Fr5BrClI3 (Cm)

This crystal was derived from Fr5Br2I3 (C2/m; itself a constructed crystal) by replacing 50% of the Br by Cl in an ordered pattern.

VASP relaxed the cell in HSE06, with PBE PAW potentials (Cl, Br, I_GW, Fr_sv), a 450 eV cutoff, Gaussian smearing of 0.02 eV, 25% exact exchange screened at 0.2 1/Å, and energies, forces and stresses corrected to twice the k-points along each axis by r2SCAN's change. A copy was also relaxed with r2SCAN (VASP) and the machine-learned potential PET-MAD-S 1.6.

Computing times, on virtual CPUs of a shared Intel Xeon server
Method | k-points | One run
HSE06 (VASP) | 3×3×3 | 13 min on 16 CPUs
r2SCAN (VASP) | 5×5×5 | 4.1 min on 16 CPUs
PET-MAD-S 1.6 | n/a | under 1 s on 1 CPU
One run is the wall time to compute the 10-atom cell from scratch, at fixed geometry with those k-points, plus any analysis of its bands, orbitals and charges, which differs between methods. Semilocal runs correct the energies, forces and stresses of HSE06 (VASP) for a coarse k-mesh, and a single run's time leaves them out.

Spin-orbit coupling is left out of the properties listed below, though the crystal holds I. The formation energy's elemental references include the Br2 molecule and the I2 molecule. The HSE06 k-mesh is coarse, which can put its gap about 0.05 eV off.

Monoclinic, Cm (No. 8), with a = 18.029 Å, b = 5.458 Å, c = 13.326 Å, β = 119.5°
Cl 2a (0.5986, 0, 0.9048)
Br 2a (0.4031, 0, 0.0920)
I 2a (0.9982, 0, 0.4995), 2a (0.7919, 0, 0.7057), 2a (0.2084, 0, 0.2979)
Fr 2a (0.0041, 0, 0.9969), 2a (0.8022, 0, 0.1792), 2a (0.1917, 0, 0.8178), 2a (0.5964, 0, 0.3892), 2a (0.4055, 0, 0.6170)

Band gap (eV): HSE06 gives 4.49, r2SCAN gives 4.03
Formation energy (eV/atom): HSE06 gives −1.771, r2SCAN gives −1.925, PET-MAD-S 1.6 gives −1.879
Volume per atom (Å³): HSE06 gives 57.08, r2SCAN gives 56.37, PET-MAD-S 1.6 gives 55.20
Bulk modulus (GPa): PET-MAD-S 1.6 gives 9

In HSE06 the gap is direct; the valence edge is mainly I p; the conduction edge is mainly Fr s and I s.

At 0 K, PET-MAD-S 1.6 finds no imaginary vibration in a supercell of 20 atoms.